Relaxed structures: Fm-3m Al(100) on P4/mbm Mo3B2(100)

5 cells of Al(100) on 2 of Mo3B2(100), with [031] along [010]; the film is strained by −0.1% and −4.4% in the plane and +2.7% along its normal. The learned potential PET-MAD placed the film on the substrate, for up to three pairs of terminations. DFT then relaxed up to 6 Å on each side of the interface, with the rest of the substrate held and the rest of the film rigid, and the same atoms of each slab alone.

The interface (Al30B16Mo24), relaxed in r2SCAN+rVV10:
70
Lattice="0 6.0104 0 -6.2842 0 0 0 0 36" pbc="T T F"
Mo -4.713 0.924 6.562
Mo -1.57 0.924 6.562
B -3.142 5.398 6.909
B 0 5.398 6.909
Mo -6.282 3.009 7.318
Mo -3.139 3.009 7.318
B -3.142 0.691 8.139
B 0.001 0.691 8.139
Mo -4.713 4.936 8.494
Mo -1.571 4.936 8.494
Mo -4.714 1.992 9.317
Mo -1.572 1.992 9.317
B -3.143 3.67 9.724
B -0.001 3.67 9.724
Mo -3.142 6.007 10.432
Mo 0 6.007 10.432
B -3.142 2.329 11.059
B 0 2.329 11.059
Mo -4.713 4.043 11.443
Mo -1.571 4.043 11.443
Mo -4.714 1.046 12.333
Mo -1.571 1.045 12.337
B -3.142 5.325 12.756
B -0.001 5.324 12.757
Mo -3.143 3.007 13.393
Mo -0.002 3.008 13.388
B -3.143 0.664 14.077
B -0.001 0.658 14.077
Mo -4.716 4.998 14.479
Mo -1.573 4.994 14.484
Mo -4.718 1.94 15.285
Mo -1.57 1.939 15.292
B -3.138 3.689 15.717
B -0.005 3.676 15.708
Mo -3.132 0.012 16.49
Mo -0.015 0.029 16.51
B -3.151 2.351 16.911
B -0.002 2.299 16.957
Mo -4.735 3.916 17.347
Mo -1.545 3.903 17.381
Al -4.598 1.275 18.201
Al -1.73 1.389 18.269
Al -3.188 4.959 19.247
Al -0.177 5.52 19.199
Al -6.128 2.991 19.358
Al -3.845 2.697 21.245
Al -2.561 0.385 21.305
Al -0.061 1.403 21.35
Al -1.377 3.913 21.335
Al -5.054 5.063 21.381
Al -4.443 0.898 23.328
Al -1.941 2.103 23.359
Al -5.721 3.285 23.369
Al -3.206 4.491 23.379
Al -0.697 5.673 23.368
Al -2.576 0.284 25.417
Al -0.063 1.486 25.417
Al -3.833 2.688 25.417
Al -1.32 3.89 25.417
Al -5.09 5.092 25.417
Al -4.464 0.885 27.471
Al -1.951 2.087 27.471
Al -5.721 3.289 27.471
Al -3.207 4.492 27.471
Al -0.694 5.694 27.471
Al -2.578 0.284 29.537
Al -0.064 1.486 29.537
Al -3.835 2.688 29.537
Al -1.321 3.89 29.537
Al -5.092 5.092 29.537

The strained slab of Fm-3m Al(100) alone (Al30), relaxed in r2SCAN+rVV10:
30
Lattice="0 6.0104 0 -6.2842 0 0 0 0 24" pbc="T T F"
Al -4.473 0.872 6.941
Al -1.959 2.074 6.941
Al -5.73 3.276 6.941
Al -3.216 4.478 6.941
Al -0.703 5.68 6.941
Al -2.588 0.271 8.983
Al -0.074 1.473 8.983
Al -3.845 2.675 8.983
Al -1.331 3.877 8.983
Al -5.102 5.079 8.983
Al -4.473 0.872 11.003
Al -1.959 2.074 11.003
Al -5.73 3.276 11.003
Al -3.216 4.478 11.003
Al -0.703 5.68 11.003
Al -2.587 0.271 13.023
Al -0.074 1.473 13.023
Al -3.844 2.675 13.023
Al -1.331 3.877 13.023
Al -5.101 5.079 13.023
Al -4.475 0.872 15.077
Al -1.962 2.074 15.077
Al -5.732 3.276 15.077
Al -3.218 4.478 15.077
Al -0.705 5.68 15.077
Al -2.589 0.27 17.143
Al -0.075 1.472 17.143
Al -3.846 2.674 17.143
Al -1.332 3.876 17.143
Al -5.103 5.079 17.143

The interface (Al30B16Mo24), relaxed in r2SCAN+rVV10:
70
Lattice="0 6.0104 0 -6.2842 0 0 0 0 38.4" pbc="T T F"
B -6.282 2.411 7.661
B -3.14 2.411 7.661
Mo -4.715 3.976 7.968
Mo -1.573 3.976 7.968
Mo -4.713 1.036 8.662
Mo -1.571 1.036 8.662
B -6.283 5.343 9.075
B -3.141 5.343 9.075
Mo -3.144 3.031 9.815
Mo -0.002 3.031 9.815
B -3.142 0.703 10.376
B 0 0.703 10.376
Mo -4.712 5.011 10.849
Mo -1.569 5.011 10.849
Mo -4.713 1.947 11.757
Mo -1.571 1.947 11.757
B -3.142 3.688 12.105
B 0 3.688 12.105
Mo -3.142 0 12.78
Mo 0 0 12.78
B -3.142 2.33 13.461
B 0 2.329 13.46
Mo -4.712 4.034 13.826
Mo -1.573 4.03 13.817
Mo -1.574 1.039 14.744
Mo -4.712 1.043 14.758
B -6.282 5.34 15.091
B -3.144 5.341 15.094
Mo -6.278 3.007 15.793
Mo -3.153 3.006 15.797
B -6.277 0.69 16.472
B -3.154 0.687 16.495
Mo -4.709 4.969 16.812
Mo -1.573 4.969 16.807
Mo -1.575 1.929 17.687
Mo -4.715 1.977 17.783
B -0.029 3.729 18.046
B -3.119 3.728 18.06
Mo -3.099 5.931 18.82
Mo -0.026 5.963 18.759
Al -4.741 4.098 19.62
Al -2.902 2.329 20.028
Al -0.283 2.318 20.06
Al -1.427 4.88 20.62
Al -4.759 0.476 20.745
Al -0.511 0.859 22.568
Al -4.267 2.182 22.613
Al -1.761 3.177 22.556
Al -5.583 4.466 22.552
Al -3.03 5.654 22.64
Al -4.939 0.275 24.647
Al -2.422 1.463 24.628
Al -6.182 2.677 24.602
Al -3.653 3.9 24.644
Al -1.138 5.083 24.661
Al -0.523 0.879 26.698
Al -4.294 2.081 26.698
Al -1.78 3.283 26.698
Al -5.55 4.486 26.698
Al -3.037 5.688 26.698
Al -4.924 0.278 28.752
Al -2.411 1.48 28.752
Al -6.181 2.683 28.752
Al -3.668 3.885 28.752
Al -1.154 5.087 28.752
Al -0.524 0.879 30.818
Al -4.295 2.081 30.818
Al -1.781 3.283 30.818
Al -5.552 4.485 30.818
Al -3.038 5.687 30.818

The interface (Al30B16Mo24), relaxed in r2SCAN+rVV10:
70
Lattice="0 6.0104 0 -6.2842 0 0 0 0 38.4" pbc="T T F"
Mo -3.146 0.13 7.699
Mo -0.004 0.13 7.699
B -3.146 2.267 8.393
B -0.004 2.267 8.393
Mo -4.711 4.006 8.72
Mo -1.569 4.006 8.72
Mo -4.714 0.981 9.549
Mo -1.572 0.981 9.549
B -3.144 5.27 9.893
B -0.001 5.27 9.893
Mo -3.144 2.999 10.621
Mo -0.002 2.999 10.621
B -3.142 0.673 11.315
B 0 0.673 11.315
Mo -4.714 4.98 11.655
Mo -1.571 4.98 11.655
Mo -4.713 1.969 12.583
Mo -1.571 1.969 12.583
B -3.142 3.682 12.939
B 0 3.682 12.939
Mo -3.142 0 13.616
Mo 0 0 13.616
B -6.284 2.329 14.291
B -3.141 2.332 14.296
Mo -4.711 4.049 14.656
Mo -1.571 4.051 14.656
Mo -4.708 1.036 15.568
Mo -1.574 1.036 15.572
B -6.282 5.342 15.952
B -3.139 5.335 15.961
Mo -3.14 3.013 16.64
Mo -0.001 3.002 16.611
B -3.143 0.674 17.288
B 0 0.669 17.3
Mo -4.722 4.993 17.659
Mo -1.555 4.988 17.663
Mo -4.702 1.957 18.499
Mo -1.585 1.952 18.51
B -6.265 3.652 18.765
B -3.141 3.693 18.903
Al -3.125 5.906 19.593
Al -0.017 0.226 19.803
Al -1.369 3.889 20.37
Al -4.858 4.032 20.396
Al -3.209 2.098 20.73
Al -3.876 0.094 22.43
Al -1.317 1.34 22.526
Al -0.109 4.974 22.468
Al -5.17 2.523 22.633
Al -2.626 3.764 22.706
Al -5.77 0.727 24.61
Al -3.272 1.924 24.627
Al -0.753 3.15 24.621
Al -4.535 4.35 24.599
Al -1.985 5.589 24.593
Al -3.897 0.142 26.678
Al -1.384 1.344 26.678
Al -5.154 2.546 26.678
Al -2.641 3.748 26.678
Al -0.127 4.95 26.678
Al -5.785 0.743 28.732
Al -3.271 1.945 28.732
Al -0.758 3.148 28.732
Al -4.528 4.35 28.732
Al -2.015 5.552 28.732
Al -3.899 0.142 30.798
Al -1.385 1.344 30.798
Al -5.156 2.546 30.798
Al -2.642 3.748 30.798
Al -0.128 4.95 30.798
